Relaxed crystal structures

Ta3Si (I-4), relaxed in r2SCAN:
{"group": "I-4", "cell": {"a": 10.257, "c": 5.116}, "sites": [["Ta", "8g", 0.0841, 0.1006, 0.2355], ["Ta", "8g", 0.3581, 0.019, 0.9917], ["Ta", "8g", 0.1864, 0.2161, 0.753], ["Si", "8g", 0.2917, 0.0311, 0.4848]]}

Re3Si (P42/n), relaxed in r2SCAN:
{"group": "P4_2/n", "origin": 2, "cell": {"a": 9.736, "c": 4.757}, "sites": [["Re", "8g", 0.1731, 0.6433, 0.7551], ["Re", "8g", 0.1022, 0.2801, 0.5089], ["Re", "8g", 0.0834, 0.5278, 0.2789], ["Si", "8g", 0.046, 0.3007, -0.0013]]}

Ta3Si (Pnma), relaxed in r2SCAN:
{"group": "Pnma", "cell": {"a": 6.116, "b": 8.252, "c": 5.341}, "sites": [["Ta", "4c", 0.0205, 0.25, 0.8741], ["Ta", "8d", 0.2113, 0.0371, 0.3745], ["Si", "4c", 0.9025, 0.25, 0.4034]]}

Ta3Si (Cmcm), relaxed in r2SCAN:
{"group": "Cmcm", "cell": {"a": 3.444, "b": 9.729, "c": 8.056}, "sites": [["Ta", "4c", 0, 0.4572, 0.25], ["Ta", "8f", 0, 0.1414, 0.0517], ["Si", "4c", 0, 0.7466, 0.25]]}
